Relaxed point defects in Co4Al5Si (C2/m)

Each is one defect in a periodic cell, named by the atoms that it adds and removes. Nearby atoms may have rearranged, and its site needn't be the most stable one. Unless it was free, the lattice is the bulk crystal's, which may come from another functional.

One Co vacancy (Al30Co23Si6), relaxed in r2SCAN:
59
Lattice="5.8781 -5.9436 5.4708 11.7563 0 10.9416 -0.2513 0 10.9264" pbc="T T T"
Al 0.014 0 0.018
Al 2.006 -1.996 2.676
Al 3.878 0 5.444
Co 3.944 -1.973 6.839
Co 5.758 -3.977 6.923
Co 5.781 0 6.896
Al 7.884 -3.947 8.147
Al 1.895 -1.969 8.146
Al 7.913 0 8.149
Si 5.79 -1.974 8.196
Si -0.162 0 8.178
Al 3.745 0 8.259
Co 5.895 -3.977 9.515
Co 7.656 -1.988 9.524
Co 1.676 0 9.527
Co 5.892 0 9.509
Al 5.718 -1.973 10.929
Al 9.713 -1.968 10.891
Al 3.694 0 10.902
Al 7.801 -3.897 10.994
Al 1.81 -1.974 10.964
Al 7.809 0 10.966
Co 5.643 -3.975 12.318
Co 9.822 -3.971 12.31
Co 5.649 0 12.347
Co 9.812 0 12.326
Co 3.812 -1.969 12.377
Co 11.636 -1.966 12.394
Al 7.774 -3.975 13.617
Al 7.774 0 13.606
Si 11.668 -3.969 13.667
Si 5.711 -1.992 13.652
Al 9.598 -1.989 13.719
Al 3.679 0 13.719
Si 11.562 0 13.744
Co 5.757 -3.965 14.972
Co 13.535 -3.956 14.995
Co 7.551 -1.982 14.995
Co 11.773 -1.967 14.986
Co 5.763 0 14.991
Al 11.614 0 16.343
Al 7.688 -3.97 16.435
Al 11.596 -3.971 16.4
Al 15.592 -3.975 16.361
Al 5.64 -1.996 16.403
Al 9.558 -1.99 16.379
Al 7.701 0 16.439
Al 13.679 -2.047 16.465
Co 9.69 -3.975 17.847
Co 11.521 -1.968 17.789
Co 9.718 0 17.813
Si 11.589 -3.952 19.123
Al 15.476 -3.954 19.19
Al 9.502 -1.98 19.195
Co 11.635 -1.978 20.442
Co 13.429 -3.962 20.466
Al 15.436 -3.954 21.85
Al 11.519 -3.948 21.874
Al 15.38 -3.963 24.666

One Al vacancy (Al29Co24Si6, net moment 2.3 μB), relaxed in r2SCAN:
59
Lattice="5.8781 -5.9436 5.4708 11.7563 0 10.9416 -0.2513 0 10.9264" pbc="T T T"
Al 2.013 -1.995 2.66
Al 1.984 -1.906 5.449
Co 3.822 0 5.434
Co 3.963 -1.935 6.819
Co 5.765 -3.971 6.907
Co 5.798 0 6.904
Al 7.891 -3.949 8.13
Al 1.9 -1.977 8.112
Si 5.813 -1.974 8.189
Si -0.144 0 8.162
Al 3.744 0 8.243
Al 7.929 0 8.159
Co 5.9 -3.973 9.502
Co 7.671 -2.002 9.53
Co 1.685 0 9.518
Co 5.902 0 9.507
Al 7.862 -4.037 10.919
Al 5.744 -1.978 10.935
Al 9.709 -1.977 10.892
Al -0.243 0 10.93
Al 3.702 0 10.906
Al 1.82 -1.975 10.953
Al 7.811 0 10.968
Co 5.653 -3.979 12.306
Co 9.841 -4.008 12.29
Co 9.814 0 12.319
Co 3.821 -1.954 12.379
Co 11.643 -1.972 12.378
Co 5.641 0 12.361
Al 7.778 -3.967 13.583
Si 5.722 -1.994 13.645
Al 7.785 0 13.607
Si 11.691 -3.97 13.66
Al 9.609 -2.001 13.708
Si 11.563 0 13.731
Al 3.677 0 13.844
Co 5.772 -3.968 14.959
Co 13.549 -3.942 15.001
Co 7.563 -1.986 14.988
Co 11.778 -1.971 14.973
Co 5.785 0 15.007
Al 11.61 0 16.329
Al 7.698 -3.969 16.423
Al 11.622 -3.965 16.405
Al 15.587 -3.966 16.363
Al 5.62 -1.979 16.37
Al 9.567 -1.997 16.376
Al 7.712 0 16.444
Co 9.699 -3.99 17.85
Co 11.531 -1.965 17.777
Co 9.725 0 17.812
Si 11.6 -3.95 19.116
Al 15.488 -3.943 19.179
Al 9.514 -1.989 19.192
Co 11.65 -1.975 20.43
Co 13.441 -3.958 20.459
Al 11.498 -3.964 21.841
Al 15.445 -3.947 21.847
Al 15.393 -3.954 24.663

One Si vacancy (Al30Co24Si5, net moment 3.5 μB), relaxed in r2SCAN:
59
Lattice="5.8781 -5.9436 5.4708 11.7563 0 10.9416 -0.2513 0 10.9264" pbc="T T T"
Al 0.049 0 0.088
Al 2.015 -1.999 2.673
Co 1.769 0 4.035
Al 3.848 -3.895 5.406
Al 3.803 0 5.436
Al 1.931 -1.964 5.516
Co 5.758 -3.926 6.864
Co 3.976 -1.991 6.884
Co 5.74 0 6.89
Al 7.893 -3.944 8.144
Al 1.895 -1.99 8.133
Al 7.893 0 8.142
Si 5.867 -1.96 8.205
Al 3.724 0 8.25
Co 5.895 -3.928 9.519
Co 1.672 0 9.512
Co 5.858 0 9.507
Co 7.708 -1.96 9.577
Al 1.831 -1.991 10.945
Al 5.751 -1.983 10.941
Al 9.726 -2.048 10.877
Al 3.687 0 10.891
Al 7.809 -3.979 10.987
Al 7.765 0 10.963
Co 3.829 -1.976 12.343
Co 11.636 -2.017 12.335
Co 5.628 0 12.343
Co 5.631 -3.964 12.36
Co 9.855 -3.951 12.355
Al 7.773 -3.952 13.604
Al 7.711 0 13.622
Co 11.66 0 13.597
Si 11.745 -3.983 13.676
Si 5.673 -1.992 13.682
Al 9.664 -1.95 13.728
Al 3.609 0 13.732
Co 7.583 -1.968 14.949
Co 5.753 -3.975 15.003
Co 13.586 -3.983 15.048
Co 11.773 -2.015 14.99
Co 5.734 0 14.986
Al 11.573 0 16.347
Al 7.709 -3.952 16.416
Al 11.629 -3.96 16.412
Al 5.662 -1.959 16.387
Al 9.575 -1.984 16.373
Al 7.697 0 16.425
Co 9.707 -3.967 17.814
Co 11.509 -1.979 17.831
Co 9.705 0 17.804
Si 11.549 0 19.148
Si 11.552 -3.951 19.153
Al 15.542 -3.993 19.199
Al 9.493 -1.969 19.187
Co 13.461 -3.974 20.42
Co 11.631 -1.968 20.474
Al 15.453 -3.958 21.844
Al 11.54 -3.984 21.858
Al 15.371 -3.974 24.658
